Relaxed structures from a DFT study of a Si dangling bond (backed by three Si, a model of the Pb1 centre) near the interface of SiO2 on Si(001)

They can include metastable forms and reference structures, such as a clean host or a free molecule. Learned potentials proposed many of the starting structures, and made any amorphous part.

A reaction's end (H7O86Si166, net moment 1 μB), relaxed in r2SCAN:
259
Lattice="12.1738 0 0 0 12.1738 0 -0.3008 0.1299 29.8115" pbc="T T T"
O 0.921 8.295 0.013
O 5.971 6.077 0.111
Si 9.502 11.309 0.132
O 3.824 1.381 0.223
H 5.06 9.821 0.226
Si 2.411 8.931 0.369
Si 2.268 0.927 0.545
O 10.552 10.135 0.477
Si 4.48 5.557 0.639
Si 5.299 1.931 0.701
Si 11.925 3.917 0.74
Si 7.461 6.616 0.678
Si 11.699 7.654 0.665
Si 7.31 10.628 0.739
H 4.652 10.049 0.81
Si 9.574 3.311 0.905
O 10.049 0.383 0.993
Si 2.319 10.976 1.671
Si 3.515 7.353 1.81
Si 6.152 0.099 1.926
Si 7.242 8.598 1.933
Si 10.94 9.439 1.94
Si 1.133 2.443 1.958
Si 12.109 5.86 2.013
Si 4.831 3.745 2.075
Si 8.425 4.981 2.052
Si 9.719 1.424 2.223
Si 4.191 11.566 3.137
Si 5.338 8.026 3.224
Si 0.538 10.418 3.184
Si 2.934 3.15 3.323
Si 1.779 6.65 3.266
Si 9.065 9.11 3.333
Si 7.849 0.702 3.424
Si 6.654 4.292 3.417
Si 10.257 5.559 3.412
Si 11.612 1.809 3.479
Si 3.565 1.226 4.561
Si 6.008 6.196 4.637
Si 1.148 8.554 4.56
Si 4.769 9.813 4.626
Si 10.894 3.694 4.723
Si 2.382 4.928 4.73
Si 8.457 10.973 4.671
Si -0.032 12.118 4.732
Si 7.235 2.491 4.788
Si 9.678 7.36 4.771
Si 1.8 0.615 6.023
Si 5.356 1.839 6.017
Si 4.221 5.542 6.042
Si 11.544 7.98 6.035
Si 2.953 9.163 5.981
Si 6.61 10.38 6.013
Si 9.08 3.083 6.096
Si 0.543 4.322 6.063
Si 7.817 6.751 6.059
Si 10.274 11.565 6.054
Si 9.682 1.235 7.409
Si 1.16 2.462 7.375
Si 4.795 3.683 7.379
Si 8.441 4.918 7.42
Si -0.055 6.147 7.409
Si 3.585 7.362 7.387
Si 7.218 8.57 7.413
Si 10.893 9.766 7.428
Si 2.374 10.972 7.388
Si 5.999 12.202 7.383
Si 7.834 0.644 8.742
Si 2.975 3.086 8.743
Si 11.509 1.864 8.75
Si 6.612 4.281 8.763
Si 10.282 5.532 8.758
Si 1.771 6.736 8.76
Si 5.404 7.947 8.775
Si 9.054 9.153 8.779
Si 0.545 10.402 8.766
Si 4.186 11.581 8.755
Si -0.063 0.06 10.125
Si 3.574 1.253 10.099
Si 7.243 2.466 10.12
Si 10.907 3.699 10.113
Si 2.386 4.905 10.119
Si 5.997 6.1 10.14
Si 9.647 7.313 10.144
Si 1.135 8.557 10.103
Si 4.796 9.772 10.126
Si 8.444 11.003 10.109
Si 1.757 0.668 11.49
Si 5.402 1.852 11.455
Si 9.072 3.108 11.473
Si 0.578 4.283 11.478
Si 4.18 5.501 11.529
Si 7.824 6.685 11.517
Si 11.488 7.933 11.467
Si 2.959 9.144 11.454
Si 6.619 10.401 11.473
Si 10.268 11.632 11.463
Si 6.003 0.055 12.838
Si 9.687 1.302 12.83
Si -0.026 6.106 12.819
Si 7.194 8.553 12.799
Si 10.838 9.772 12.777
Si 2.341 10.967 12.779
Si 1.194 2.489 12.899
Si 4.815 3.643 12.859
Si 8.453 4.869 12.927
Si 3.539 7.352 12.865
Si 8.996 9.203 14.131
Si 0.506 10.328 14.098
Si 4.148 11.557 14.144
Si 7.836 0.751 14.172
Si 11.503 1.907 14.219
Si 10.363 5.516 14.196
Si 5.38 7.983 14.179
Si 3.057 3.016 14.296
Si 6.586 4.229 14.289
Si 1.743 6.7 14.262
Si 9.726 7.405 15.447
Si -0.095 12.157 15.426
Si 5.981 6.166 15.503
Si 8.374 11.07 15.45
Si 3.595 1.106 15.639
Si 10.929 3.715 15.647
Si 2.508 4.892 15.614
Si 1.054 8.55 15.57
Si 4.779 9.787 15.566
Si 7.156 2.396 15.759
Si 7.948 6.593 16.663
Si 10.286 11.444 16.734
Si 1.777 0.108 16.817
Si 2.833 9.358 16.832
Si 6.446 10.931 16.795
Si 8.895 3.556 16.899
Si 0.685 4.325 16.941
Si 11.254 8.467 16.901
Si 5.543 1.054 17.011
Si 4.308 5.573 17.029
O 8.3 5.068 17.146
O 10.74 9.964 17.271
O 2.326 10.828 17.337
O 0.403 5.787 17.605
H 4.8 4.35 17.734
H 10.043 0.16 17.901
O 7.849 7.627 17.923
O 1.256 0.77 18.211
O 1.036 3.359 18.213
O 3.064 8.426 18.176
O 6.892 10.162 18.192
O 9.238 3.104 18.438
O 11.347 7.847 18.411
Si 4.139 7.301 18.664
Si 7.026 8.675 18.828
Si 11.716 6.347 18.851
O 10.379 5.467 19.002
O 5.533 8.077 18.97
Si 1.577 2.096 19.061
Si 4.606 1.354 19.208
O 3.19 2.19 19.25
Si 9.671 4.15 19.608
O 4.336 12.024 19.802
O 3.711 6.716 20.142
O 5.613 2.151 20.2
O 0.431 6.329 20.18
O 7.822 8.8 20.224
O 8.397 4.643 20.443
O 0.779 1.973 20.465
O 10.757 3.413 20.515
H 2.144 10.993 20.572
O 6.061 5.719 20.807
Si 3.468 11.39 21.044
O 10.575 0.859 21.128
O 7.991 1.468 21.07
H 2.409 7.931 21.129
O 8.701 11.137 21.117
Si 11.523 2.182 21.192
Si 4.697 6.357 21.401
Si 6.547 2.033 21.515
Si 7.265 4.927 21.535
Si 8.121 9.689 21.543
Si 9.095 0.431 21.642
Si 0.543 6.899 21.684
O 4.221 10.107 21.68
O 1.742 7.971 21.823
O 6.731 3.517 22.133
O 11.333 7.621 22.081
O 3.337 0.358 22.189
O 5.059 7.703 22.206
O 3.989 5.247 22.334
O 6.73 9.811 22.347
O 9.213 9.028 22.511
O 5.853 1.074 22.633
O 0.755 5.601 22.629
Si 5.235 9.26 22.599
O 11.747 2.612 22.734
O 7.775 5.843 22.772
Si 4.324 1.138 23.197
O 3.888 2.688 23.162
O 9.969 4.57 23.205
Si 10.397 8.227 23.234
O 9.001 0.514 23.258
Si 3.867 4.231 23.589
Si 10.971 3.481 23.858
Si 8.953 5.647 23.865
O 9.731 7.036 24.119
Si 1.048 5.258 24.174
O 11.28 9.151 24.236
O 4.964 9.431 24.196
O 2.451 4.496 24.31
O 11.255 0.231 24.481
Si 9.8 0.918 24.595
O 4.226 0.452 24.668
O 10.041 2.509 24.748
O -0.102 4.262 24.747
O 5.042 4.504 24.678
O 1.664 12.024 24.938
O 1.055 6.633 25.001
O 4.821 7.045 25.128
O 8.389 5.098 25.267
Si 5.418 8.511 25.456
O 7.043 8.522 25.617
Si 0.197 12.167 25.61
Si 3.057 12.283 25.736
Si 11.168 9.385 25.845
O 9.003 0.425 25.888
Si 4.953 5.613 25.857
O 9.574 9.447 26.106
O -0.244 10.754 26.308
Si 1.09 7.366 26.437
O 2.239 8.507 26.363
O 0.297 1.324 26.574
O 11.847 8.137 26.644
Si 8.065 9.263 26.642
O 2.895 1.394 26.72
Si 7.752 5.051 26.743
O 3.264 10.997 26.688
O 3.684 5.251 26.768
O 6.287 5.729 26.752
O 4.771 8.969 26.875
O 7.45 10.739 26.908
O 7.46 3.527 27.176
Si 3.253 9.461 27.183
Si 8.283 12.09 27.222
Si 1.549 1.936 27.454
O 1.746 3.558 27.606
O 1.393 6.222 27.565
O 7.279 1.024 27.811
Si 2.476 5.014 27.803
O 8.736 5.837 27.768
O 8.171 8.43 28.017
Si 7.285 2.518 28.419
O 9.386 11.763 28.362
O 2.851 9.329 28.741
Si 8.727 7.117 28.796
O 1.277 1.227 28.888
H -0.14 4.303 29.148
O 5.885 2.631 29.241
O 3.15 5.163 29.273
O 8.554 2.818 29.367
O 10.244 7.396 29.351

A reaction's end (H7O86Si166, net moment 1 μB), relaxed in r2SCAN:
259
Lattice="12.1738 0 0 0 12.1738 0 -0.3008 0.1299 29.8115" pbc="T T T"
O 6.02 6.021 0.08
Si 9.365 11.248 0.117
O 3.829 1.397 0.221
Si 2.366 8.984 0.344
Si 2.278 0.935 0.543
O 10.433 10.102 0.498
Si 4.514 5.566 0.619
Si 11.696 7.684 0.628
Si 5.304 1.937 0.711
Si 11.934 3.921 0.741
Si 7.476 6.612 0.678
Si 7.123 10.556 0.65
Si 9.581 3.298 0.902
O 9.878 0.323 0.996
H 4.598 8.537 1.001
Si 3.666 7.468 1.712
Si 2.324 10.988 1.688
Si 6.128 0.084 1.931
Si 10.914 9.435 1.943
Si 1.135 2.442 1.958
Si 12.145 5.89 1.977
Si 7.22 8.577 1.96
Si 4.833 3.76 2.079
Si 8.444 4.978 2.051
Si 9.675 1.399 2.216
Si 4.192 11.548 3.146
Si 1.816 6.686 3.239
Si 0.526 10.423 3.174
Si 2.941 3.144 3.324
Si 5.399 7.968 3.332
Si 9.059 9.087 3.348
Si 7.824 0.684 3.44
Si 11.597 1.784 3.45
Si 6.668 4.285 3.421
Si 10.289 5.563 3.393
Si 1.152 8.56 4.55
Si 3.564 1.215 4.567
Si 4.776 9.8 4.645
Si 10.904 3.683 4.698
Si 2.397 4.943 4.709
Si 6.038 6.147 4.71
Si 8.46 10.96 4.68
Si -0.033 12.116 4.731
Si 7.227 2.479 4.793
Si 9.684 7.341 4.775
Si 1.798 0.611 6.025
Si 5.352 1.831 6.026
Si 0.552 4.318 6.043
Si 11.552 7.972 6.03
Si 2.952 9.159 5.987
Si 6.617 10.37 6.027
Si 9.088 3.075 6.084
Si 4.218 5.52 6.065
Si 7.848 6.728 6.096
Si 10.279 11.558 6.056
Si 9.688 1.231 7.405
Si 1.165 2.462 7.37
Si 4.791 3.666 7.398
Si 8.462 4.894 7.439
Si -0.049 6.136 7.401
Si 3.586 7.354 7.392
Si 7.228 8.56 7.424
Si 10.9 9.758 7.427
Si 2.375 10.969 7.392
Si 6.004 12.196 7.392
Si 7.841 0.641 8.744
Si 11.515 1.861 8.748
Si 2.972 3.073 8.755
Si 6.618 4.27 8.769
Si 10.299 5.519 8.767
Si 1.773 6.726 8.761
Si 5.408 7.939 8.779
Si 9.064 9.147 8.784
Si 0.549 10.395 8.769
Si 4.189 11.574 8.759
Si -0.058 0.056 10.125
Si 3.575 1.243 10.107
Si 7.248 2.459 10.127
Si 10.92 3.69 10.122
Si 2.389 4.898 10.124
Si 6.003 6.092 10.143
Si 9.655 7.305 10.146
Si 1.138 8.549 10.105
Si 4.8 9.765 10.128
Si 8.451 10.999 10.111
Si 1.759 0.66 11.495
Si 5.406 1.845 11.459
Si 9.078 3.104 11.477
Si 0.586 4.277 11.488
Si 4.185 5.495 11.532
Si 7.83 6.679 11.518
Si 11.494 7.927 11.471
Si 2.963 9.137 11.455
Si 6.625 10.397 11.473
Si 10.274 11.629 11.465
Si 9.693 1.299 12.833
Si -0.021 6.102 12.824
Si 7.2 8.549 12.8
Si 10.843 9.768 12.778
Si 2.344 10.959 12.781
Si 6.008 12.223 12.84
Si 1.2 2.483 12.906
Si 4.82 3.638 12.862
Si 8.459 4.866 12.93
Si 3.544 7.347 12.867
Si 9.001 9.199 14.132
Si 0.51 10.325 14.102
Si 4.151 11.552 14.145
Si 7.841 0.748 14.172
Si 11.508 1.905 14.224
Si 10.367 5.513 14.201
Si 5.385 7.98 14.18
Si 3.063 3.012 14.3
Si 6.591 4.227 14.291
Si 1.748 6.697 14.266
Si -0.091 12.154 15.429
Si 5.986 6.165 15.505
Si 9.73 7.404 15.45
Si 8.379 11.067 15.45
Si 3.6 1.102 15.64
Si 2.515 4.889 15.617
Si 1.058 8.547 15.573
Si 4.784 9.784 15.566
Si 10.934 3.713 15.651
Si 7.162 2.393 15.759
Si 7.952 6.592 16.668
Si 10.289 11.442 16.735
Si 1.781 0.108 16.82
Si 2.836 9.359 16.832
Si 6.451 10.929 16.794
Si 8.899 3.554 16.901
Si 0.691 4.325 16.943
Si 11.258 8.466 16.904
Si 5.549 1.052 17.009
Si 4.314 5.574 17.032
O 8.303 5.065 17.148
O 10.743 9.962 17.273
O 2.331 10.828 17.339
O 0.411 5.787 17.607
H 4.805 4.353 17.741
H 10.045 0.158 17.903
O 7.854 7.624 17.929
O 1.262 0.771 18.215
O 1.043 3.359 18.214
O 3.068 8.428 18.176
O 6.899 10.162 18.191
O 9.241 3.101 18.441
O 11.352 7.846 18.413
Si 4.144 7.305 18.664
Si 7.032 8.677 18.83
Si 11.72 6.345 18.852
O 10.383 5.465 18.995
O 5.537 8.081 18.971
Si 1.585 2.097 19.063
Si 4.614 1.355 19.205
O 3.197 2.19 19.25
Si 9.675 4.151 19.608
O 4.345 12.025 19.8
O 3.711 6.725 20.142
O 5.625 2.153 20.192
O 0.431 6.326 20.184
O 7.827 8.809 20.226
O 8.4 4.649 20.439
O 0.787 1.98 20.468
O 10.761 3.418 20.516
H 2.145 11.004 20.562
O 6.061 5.722 20.802
Si 3.469 11.393 21.039
O 10.588 0.869 21.143
O 8.002 1.477 21.07
H 2.406 7.949 21.117
O 8.711 11.146 21.123
Si 11.534 2.194 21.198
Si 4.699 6.365 21.398
Si 6.555 2.038 21.51
Si 7.267 4.933 21.53
Si 8.12 9.701 21.544
Si 9.103 0.441 21.648
Si 0.539 6.921 21.679
O 4.213 10.107 21.678
O 1.73 8.004 21.801
O 6.734 3.523 22.128
O 11.323 7.638 22.065
O 3.34 0.361 22.184
O 5.067 7.709 22.204
O 3.986 5.258 22.33
O 6.724 9.83 22.338
O 9.201 9.037 22.523
O 5.859 1.078 22.625
O 0.759 5.64 22.643
Si 5.234 9.268 22.596
O 11.765 2.637 22.737
O 7.775 5.851 22.765
O 3.895 2.696 23.141
Si 4.329 1.147 23.186
O 9.965 4.576 23.201
Si 10.393 8.234 23.23
O 9.005 0.528 23.264
Si 3.864 4.236 23.578
Si 10.981 3.502 23.858
Si 8.951 5.653 23.861
O 9.735 7.039 24.114
Si 1.057 5.281 24.182
O 11.285 9.152 24.23
O 4.965 9.436 24.193
O 2.444 4.487 24.296
O 11.269 0.24 24.471
Si 9.817 0.933 24.593
O 4.231 0.47 24.66
O 10.06 2.522 24.749
O 5.034 4.51 24.671
O -0.106 4.3 24.751
O 1.672 12.023 24.94
O 1.105 6.648 25.024
O 4.795 7.052 25.125
O 8.379 5.105 25.26
Si 5.414 8.51 25.451
O 7.041 8.499 25.604
Si 0.203 12.168 25.607
Si 3.067 0.122 25.731
Si 4.937 5.618 25.85
Si 11.168 9.383 25.839
O 9.032 0.445 25.896
O 9.572 9.436 26.095
O -0.248 10.755 26.301
O 2.24 8.525 26.436
Si 1.1 7.375 26.463
O 0.3 1.323 26.574
O 11.847 8.135 26.638
Si 8.056 9.268 26.617
O 2.898 1.407 26.714
Si 7.739 5.067 26.736
O 6.271 5.739 26.741
O 3.293 11.014 26.679
O 3.668 5.252 26.759
O 7.434 10.752 26.822
O 4.784 8.974 26.876
O 7.453 3.544 27.179
Si 3.28 9.491 27.208
Si 8.265 12.09 27.193
Si 1.551 1.937 27.453
O 1.741 3.559 27.613
O 1.389 6.224 27.59
O 7.273 1.033 27.789
Si 2.474 5.014 27.81
O 8.719 5.871 27.751
O 8.152 8.468 28.016
Si 7.292 2.523 28.414
O 9.321 11.707 28.357
Si 8.716 7.147 28.783
O 2.906 9.426 28.781
O 1.285 1.218 28.885
H -0.139 4.275 29.142
H 6.04 10.463 29.217
O 5.902 2.626 29.255
O 8.572 2.824 29.349
O 3.168 5.157 29.271
O 10.239 7.415 29.324
O 0.58 8.501 29.747

A reaction's end (H7O86Si166, net moment 1 μB), relaxed in r2SCAN:
259
Lattice="12.1738 0 0 0 12.1738 0 -0.3008 0.1299 29.8115" pbc="T T T"
O 0.979 8.323 0
O 5.987 6.06 0.101
Si 9.428 11.273 0.124
O 3.806 1.424 0.229
Si 2.471 8.956 0.396
Si 2.264 0.929 0.549
O 10.487 10.11 0.479
Si 4.495 5.548 0.637
Si 11.743 7.673 0.637
Si 5.298 1.93 0.703
Si 11.924 3.915 0.738
Si 7.473 6.608 0.672
Si 7.218 10.582 0.717
Si 9.575 3.302 0.905
O 9.958 0.348 0.992
Si 2.339 10.984 1.684
Si 3.535 7.345 1.816
Si 6.127 0.081 1.92
Si 7.224 8.576 1.934
Si 10.937 9.432 1.929
Si 1.125 2.439 1.958
Si 12.121 5.87 1.992
Si 4.839 3.741 2.081
Si 8.43 4.975 2.051
Si 9.69 1.407 2.218
Si 4.191 11.559 3.148
Si 5.339 8.012 3.24
Si 0.538 10.417 3.174
Si 2.934 3.142 3.32
Si 1.786 6.646 3.261
Si 9.061 9.098 3.328
Si 7.827 0.69 3.425
Si 6.66 4.289 3.421
Si 10.268 5.562 3.398
Si 11.598 1.792 3.465
Si 3.564 1.221 4.564
Si 6.01 6.186 4.647
Si 1.146 8.551 4.552
Si 4.77 9.806 4.632
Si 10.893 3.687 4.707
Si 2.382 4.922 4.726
Si 8.456 10.963 4.667
Si -0.033 12.112 4.729
Si 7.228 2.483 4.79
Si 9.675 7.351 4.768
Si 1.797 0.611 6.022
Si 5.352 1.836 6.021
Si 4.219 5.533 6.044
Si 11.543 7.976 6.03
Si 2.949 9.158 5.98
Si 6.612 10.372 6.015
Si 10.274 11.558 6.049
Si 9.081 3.077 6.088
Si 0.54 4.313 6.055
Si 7.819 6.743 6.063
Si 9.683 1.23 7.403
Si 1.158 2.458 7.373
Si 4.793 3.678 7.384
Si 8.442 4.909 7.42
Si -0.057 6.139 7.402
Si 3.582 7.356 7.386
Si 7.219 8.564 7.415
Si 10.893 9.76 7.425
Si 2.372 10.968 7.387
Si 6 12.197 7.383
Si 7.835 0.64 8.739
Si 11.508 1.86 8.748
Si 2.972 3.081 8.745
Si 6.613 4.276 8.764
Si 10.283 5.526 8.756
Si 1.768 6.73 8.757
Si 5.403 7.942 8.774
Si 9.056 9.148 8.779
Si 0.544 10.398 8.764
Si 4.186 11.575 8.754
Si -0.063 0.056 10.124
Si 3.574 1.248 10.098
Si 7.244 2.461 10.12
Si 10.908 3.695 10.112
Si 2.385 4.9 10.119
Si 5.998 6.096 10.14
Si 9.648 7.308 10.143
Si 1.134 8.552 10.101
Si 4.796 9.768 10.124
Si 8.445 11 10.108
Si 1.757 0.663 11.489
Si 5.402 1.847 11.454
Si 9.072 3.105 11.473
Si 0.578 4.279 11.479
Si 4.18 5.497 11.528
Si 7.825 6.681 11.516
Si 11.489 7.928 11.466
Si 2.959 9.14 11.452
Si 6.62 10.398 11.471
Si 10.269 11.628 11.463
Si 9.688 1.299 12.83
Si -0.025 6.103 12.819
Si 7.196 8.55 12.799
Si 10.84 9.769 12.777
Si 2.341 10.963 12.778
Si 6.004 12.225 12.838
Si 1.195 2.486 12.899
Si 4.816 3.639 12.858
Si 8.454 4.867 12.926
Si 3.54 7.349 12.864
Si 8.998 9.199 14.131
Si 0.508 10.325 14.099
Si 4.148 11.554 14.143
Si 7.837 0.748 14.171
Si 11.504 1.904 14.22
Si 10.364 5.513 14.196
Si 5.381 7.98 14.178
Si 3.058 3.013 14.296
Si 6.587 4.227 14.289
Si 1.744 6.697 14.262
Si 9.728 7.403 15.449
Si 8.376 11.067 15.449
Si -0.094 12.154 15.427
Si 5.982 6.164 15.502
Si 3.596 1.103 15.639
Si 10.931 3.713 15.647
Si 2.512 4.89 15.614
Si 1.057 8.547 15.571
Si 4.781 9.784 15.565
Si 7.159 2.393 15.758
Si 7.95 6.591 16.663
Si 10.287 11.441 16.734
Si 1.778 0.106 16.819
Si 2.835 9.356 16.833
Si 6.448 10.928 16.794
Si 8.898 3.554 16.899
Si 0.688 4.324 16.939
Si 11.258 8.464 16.903
Si 5.546 1.052 17.008
Si 4.311 5.573 17.031
O 8.3 5.065 17.146
O 10.741 9.961 17.272
O 2.328 10.825 17.338
O 0.41 5.785 17.607
H 4.803 4.349 17.735
H 10.044 0.156 17.901
O 7.849 7.623 17.924
O 1.258 0.767 18.215
O 1.038 3.355 18.209
O 3.069 8.426 18.177
O 6.893 10.16 18.191
O 9.242 3.102 18.439
O 11.355 7.846 18.413
Si 4.143 7.301 18.668
Si 7.031 8.674 18.829
Si 11.721 6.345 18.853
O 10.381 5.468 18.996
O 5.537 8.077 18.978
Si 1.581 2.095 19.061
Si 4.609 1.353 19.205
O 3.193 2.189 19.247
Si 9.674 4.152 19.607
O 4.342 12.022 19.798
O 3.71 6.718 20.146
O 5.616 2.152 20.196
O 0.432 6.321 20.185
O 7.835 8.805 20.221
O 8.398 4.648 20.438
O 0.784 1.981 20.467
O 10.759 3.421 20.517
H 2.145 11.001 20.569
O 6.06 5.718 20.805
Si 3.47 11.395 21.041
O 10.584 0.87 21.135
O 7.996 1.471 21.058
H 2.406 7.947 21.12
O 8.715 11.143 21.118
Si 11.531 2.194 21.197
Si 4.699 6.36 21.403
Si 6.552 2.034 21.509
Si 7.266 4.928 21.531
Si 8.126 9.697 21.539
Si 9.101 0.44 21.64
Si 0.541 6.914 21.681
O 4.216 10.111 21.685
O 1.731 7.998 21.805
O 6.736 3.517 22.129
O 11.322 7.628 22.066
O 3.342 0.369 22.179
O 5.064 7.708 22.205
O 3.993 5.252 22.341
O 6.73 9.824 22.33
O 9.208 9.035 22.52
O 5.862 1.072 22.627
O 0.763 5.635 22.648
Si 5.239 9.267 22.595
O 11.759 2.631 22.737
O 7.773 5.846 22.767
Si 4.334 1.138 23.192
O 3.906 2.69 23.169
O 9.962 4.569 23.208
Si 10.395 8.228 23.23
O 8.999 0.535 23.255
Si 3.871 4.234 23.594
Si 10.978 3.495 23.863
Si 8.948 5.65 23.864
O 9.733 7.036 24.115
Si 1.058 5.275 24.187
O 11.291 9.138 24.231
O 4.982 9.437 24.193
O 2.447 4.484 24.305
O 11.258 0.229 24.463
Si 9.81 0.926 24.588
O 4.232 0.44 24.657
O 5.037 4.516 24.689
O 10.059 2.513 24.755
O -0.105 4.29 24.753
O 1.663 12.041 24.897
O 1.101 6.64 25.033
O 4.814 7.059 25.137
O 8.374 5.109 25.265
Si 5.436 8.518 25.454
O 7.062 8.511 25.609
Si 0.203 12.164 25.588
Si 3.053 12.262 25.711
Si 11.182 9.377 25.839
O 9.024 0.423 25.884
Si 4.942 5.627 25.867
O 9.588 9.447 26.102
O -0.225 10.747 26.288
Si 1.096 7.342 26.486
O 2.267 8.454 26.507
O 0.304 1.31 26.566
O 11.857 8.131 26.648
Si 8.076 9.266 26.633
O 3.218 10.952 26.632
O 2.902 1.354 26.723
Si 7.745 5.069 26.745
O 3.666 5.268 26.77
O 6.277 5.745 26.761
O 4.812 8.992 26.877
O 7.449 10.743 26.876
O 7.453 3.547 27.182
Si 3.299 9.46 27.232
Si 8.285 12.089 27.205
Si 1.558 1.906 27.453
O 1.767 3.525 27.612
O 1.353 6.17 27.597
O 7.296 1.039 27.786
Si 2.472 4.992 27.815
O 8.739 5.858 27.76
O 8.184 8.45 28.02
Si 7.29 2.524 28.414
O 9.358 11.735 28.362
H 4.625 12.095 28.426
H 5.233 11.671 28.477
Si 8.75 7.135 28.792
O 3.004 9.404 28.825
O 1.277 1.194 28.885
H -0.147 4.28 29.141
O 5.892 2.619 29.243
O 3.161 5.147 29.278
O 10.277 7.412 29.329
O 8.562 2.825 29.358
